Relaxed structures from a DFT study of interstitial F in amorphous Ga-Zn oxide (Ga:Zn = 1:5)

They can include metastable forms and reference structures, such as a clean host or a free molecule. Learned potentials proposed many of the starting structures, and made any amorphous part.

A periodic cell (FGa12O78Zn60, charge -1), relaxed in r2SCAN:
151
Lattice="12.244 0 0 0 12.244 0 0 0 12.244" pbc="T T T"
O 2.684 9.744 0.019
O 7.716 10.051 -0.001
Ga 0.92 3.633 0.215
O 10.326 10.056 0.153
O 5.058 11.957 0.287
Zn 7.661 2.346 0.397
Ga 3.813 8.301 0.352
Zn 5.874 10.204 0.414
O 0.753 5.452 0.544
O 0.072 0.401 0.756
Ga 9.013 8.885 0.806
O 9.5 2.317 0.954
Zn 5.836 4.381 1.138
Zn 2.692 5.791 1.109
Zn 11.257 11.221 1.527
O 9.666 5.184 1.556
Zn 11.404 5.916 1.618
F 10.499 7.843 1.625
O 5.184 8.84 1.656
O 0.317 9.785 1.74
O 3.153 1.425 1.75
O 0.58 2.905 1.846
O 4.067 4.695 1.807
Zn 5.203 0.734 1.947
Ga 1.242 1.167 1.933
O 6.288 2.463 1.948
O 2.692 7.647 1.89
Zn 2.218 9.843 1.915
O 9.469 11.899 2.062
O 6.51 5.969 2.446
Ga 9.526 1.464 2.542
O 8.249 9.065 2.591
Zn 6.621 7.895 2.68
Zn 3.507 3.054 2.834
Zn 8.411 5.546 2.906
Zn 7.956 11.042 2.988
O 6.032 11.523 2.963
Zn 11.955 8.594 3.077
O 0.061 6.595 3.194
Zn 4.945 9.909 3.306
Zn 4.95 5.407 3.483
O 3.129 10.48 3.487
O 1.066 0.37 3.556
Zn 1.965 7.06 3.589
O 10.817 2.069 3.697
Zn 0.129 3.509 3.705
O 8.149 1.558 3.792
Ga 6.738 2.816 3.891
O 2.051 3.723 3.976
O 5.016 3.533 4.138
Zn 2.714 0.034 4.407
O 7.899 4.226 4.373
O 8.838 6.724 4.44
Zn 9.036 8.677 4.417
Zn 10.816 6.455 4.511
O 5.98 8.637 4.481
O 3.536 6.226 4.613
O 10.92 8.877 4.644
O 4.35 0.945 4.651
Zn 11.948 0.877 4.781
Zn 9.623 3.327 4.781
O 11.119 4.534 4.795
O 1.26 8.394 4.832
Zn 6.017 12.111 4.88
O 7.894 11.297 4.974
Zn 2.499 9.746 5.191
Ga 2.692 4.72 5.325
Zn 8.965 0.595 5.433
Zn 4.817 7.523 5.621
Zn 7.655 5.709 5.697
O 6.492 2.188 5.899
Zn 6.946 9.729 5.912
Ga 4.634 2.176 5.999
O 10.751 12.163 5.972
O 0.312 2.192 6.107
Ga 12.179 8.464 6.114
O 2.105 11.433 6.206
O 9.307 2.327 6.442
O 3.734 8.891 6.406
O 11.291 6.846 6.467
O 8.695 9.074 6.454
O 5.597 10.995 6.502
O 3.675 3.666 6.555
Zn 11.666 4.855 6.638
O 1.406 4.974 6.649
O 5.881 6.182 6.591
Zn 9.963 10.584 6.829
Zn 1.679 2.925 7.128
Zn 0.367 11.706 7.074
O 11.79 9.894 7.239
Zn 3.752 11.245 7.25
Ga 7.673 2.469 7.324
Zn 9.654 7.514 7.279
Zn 11.058 1.979 7.399
O 4.387 0.993 7.531
O 8.471 6.02 7.464
Zn 4.622 5.116 7.639
O 1.162 8.014 7.908
Zn 6.123 12.195 7.921
Ga 2.949 8.506 8.001
O 7.748 0.843 8.116
O 10.916 3.895 8.15
Zn 1.612 6.139 8.166
Zn 6.861 6.81 8.286
O 3.563 6.806 8.444
O 12.02 0.634 8.549
O 7.464 3.664 8.668
Zn 9.124 4.68 8.737
O 9.528 11.054 8.765
O 2.115 2.587 8.899
O 3.405 10.044 8.944
O 6.884 8.662 9.028
Zn 8.561 9.485 9.004
O 10.086 8.217 9.053
Zn 12.02 8.864 9.1
Zn 3.735 1.525 9.253
O 4.444 4.441 9.418
Zn 5.261 9.68 9.64
Zn 8.693 0.46 9.674
O 5.847 11.485 9.679
O 1.109 5.261 9.792
Zn 11.212 11.488 9.766
Zn 0.912 1.426 9.936
Zn 11.624 4.313 9.925
Zn 2.676 4.051 10.052
O 6.371 6.159 10.062
Zn 6.215 4.004 10.173
Zn 4.446 6.367 10.198
O 0.418 10.343 10.292
O 9.916 5.201 10.482
O 2.519 0.483 10.606
Zn 2.336 10.794 10.649
O 4.982 2.001 10.722
Zn 10.197 7.149 10.661
O 10.153 0.368 10.926
Zn 6.968 7.799 10.986
O 12.018 7.767 10.994
Ga 5.878 0.424 11.051
O 12.14 2.814 11.11
Zn 1.241 6.628 11.192
O 5.211 8.655 11.299
O 7.623 0.806 11.446
O 3.186 6.75 11.618
O 2.622 3.421 11.868
O 8.614 7.395 11.92
Zn 3.408 1.617 12.003
O 7.11 4.128 11.969
Zn 12.18 9.406 12.019
Zn 8.764 5.234 12.111
Zn 10.966 1.614 12.15
Zn 8.929 11.592 12.164

A periodic cell (FGa12O78Zn60, charge -1), relaxed in HSE06:
151
Lattice="12.244 0 0 0 12.244 0 0 0 12.244" pbc="T T T"
O 2.697 9.747 0.023
O 7.715 10.063 0.022
Ga 0.914 3.631 0.215
O 10.318 10.06 0.169
O 5.069 11.958 0.297
Zn 7.663 2.353 0.386
Ga 3.811 8.301 0.351
Zn 5.869 10.197 0.416
O 0.753 5.444 0.54
O 0.068 0.412 0.771
Ga 9.005 8.892 0.808
O 9.494 2.308 0.961
Zn 2.702 5.79 1.091
Zn 5.85 4.376 1.151
Zn 11.26 11.226 1.532
O 9.664 5.191 1.553
Zn 11.404 5.925 1.611
F 10.495 7.846 1.62
O 3.146 1.425 1.749
O 5.176 8.836 1.658
O 0.314 9.784 1.743
O 0.581 2.91 1.846
O 4.069 4.691 1.798
Ga 1.24 1.176 1.938
O 2.695 7.637 1.887
Zn 2.213 9.838 1.91
Zn 5.211 0.733 1.951
O 6.296 2.466 1.952
O 9.466 11.904 2.072
Ga 9.518 1.464 2.546
O 6.511 5.97 2.453
O 8.247 9.058 2.594
Zn 6.611 7.897 2.684
Zn 3.505 3.057 2.83
Zn 8.41 5.543 2.911
Zn 7.954 11.034 2.993
O 6.031 11.522 2.975
Zn 11.951 8.589 3.077
O 0.058 6.596 3.191
Zn 4.942 9.91 3.302
Zn 4.94 5.399 3.473
O 3.125 10.473 3.489
O 1.071 0.387 3.558
Zn 1.965 7.064 3.588
O 10.807 2.067 3.696
Zn 0.13 3.512 3.703
O 8.145 1.564 3.796
Ga 6.739 2.822 3.894
O 2.053 3.725 3.978
O 5.021 3.532 4.132
Zn 2.715 0.026 4.406
O 7.901 4.223 4.379
O 8.847 6.717 4.442
Zn 9.042 8.664 4.418
Zn 10.824 6.447 4.516
O 5.976 8.637 4.485
O 3.535 6.22 4.614
O 10.92 8.88 4.644
O 4.349 0.948 4.656
Zn 11.949 0.89 4.779
Zn 9.623 3.321 4.788
O 11.12 4.527 4.798
O 1.256 8.393 4.831
Zn 6.026 12.118 4.884
O 7.904 11.296 4.974
Zn 2.491 9.745 5.19
Ga 2.703 4.712 5.322
Zn 8.978 0.596 5.424
Zn 4.811 7.524 5.624
Zn 7.657 5.713 5.7
O 6.489 2.19 5.907
Zn 6.947 9.737 5.905
Ga 4.637 2.164 6.006
O 10.761 12.153 5.96
O 0.322 2.185 6.119
Ga 12.174 8.466 6.102
O 2.106 11.43 6.204
O 9.307 2.319 6.448
O 3.731 8.898 6.406
O 3.685 3.66 6.547
O 11.305 6.847 6.463
O 8.694 9.072 6.457
O 5.606 11.004 6.504
Zn 11.683 4.851 6.631
O 1.424 4.968 6.649
O 5.88 6.187 6.593
Zn 9.972 10.578 6.824
Zn 1.692 2.93 7.13
Zn 0.364 11.702 7.074
O 11.797 9.886 7.233
Zn 3.756 11.232 7.239
Ga 7.675 2.464 7.324
Zn 9.665 7.51 7.271
Zn 11.066 1.982 7.4
O 4.379 0.987 7.532
O 8.474 6.028 7.463
Zn 4.623 5.11 7.638
O 1.171 8.014 7.915
Zn 6.115 12.203 7.931
Ga 2.949 8.508 7.997
O 7.735 0.854 8.13
O 10.924 3.899 8.146
Zn 1.624 6.142 8.162
Zn 6.863 6.822 8.277
O 3.568 6.812 8.432
O 12.02 0.631 8.553
O 7.475 3.67 8.653
Zn 9.134 4.683 8.726
O 9.518 11.059 8.755
O 2.12 2.582 8.9
O 3.407 10.034 8.942
O 10.093 8.216 9.045
O 6.886 8.669 9.028
Zn 8.572 9.476 8.982
Zn 12.028 8.858 9.098
Zn 3.723 1.5 9.258
O 4.447 4.452 9.425
Zn 5.263 9.684 9.646
Zn 8.677 0.449 9.683
O 5.838 11.49 9.686
O 1.116 5.259 9.785
Zn 11.197 11.493 9.761
Zn 0.91 1.433 9.934
Zn 11.626 4.316 9.923
Zn 2.681 4.041 10.056
O 6.37 6.169 10.051
Zn 6.236 4.042 10.157
Zn 4.442 6.376 10.185
O 0.4 10.338 10.294
O 9.918 5.21 10.476
O 2.5 0.472 10.609
Zn 2.319 10.785 10.65
O 4.959 1.979 10.727
Zn 10.194 7.157 10.657
O 10.143 0.363 10.934
Zn 6.966 7.801 10.976
O 12.018 7.762 11.001
Ga 5.871 0.423 11.058
O 12.132 2.819 11.115
Zn 1.235 6.614 11.191
O 5.212 8.656 11.304
O 7.612 0.809 11.444
O 3.188 6.758 11.613
O 2.608 3.414 11.87
O 8.614 7.412 11.914
Zn 3.396 1.61 12.002
O 7.111 4.136 11.964
Zn 12.155 9.401 12.019
Zn 8.771 5.24 12.107
Zn 10.961 1.613 12.151
Zn 8.925 11.601 12.183
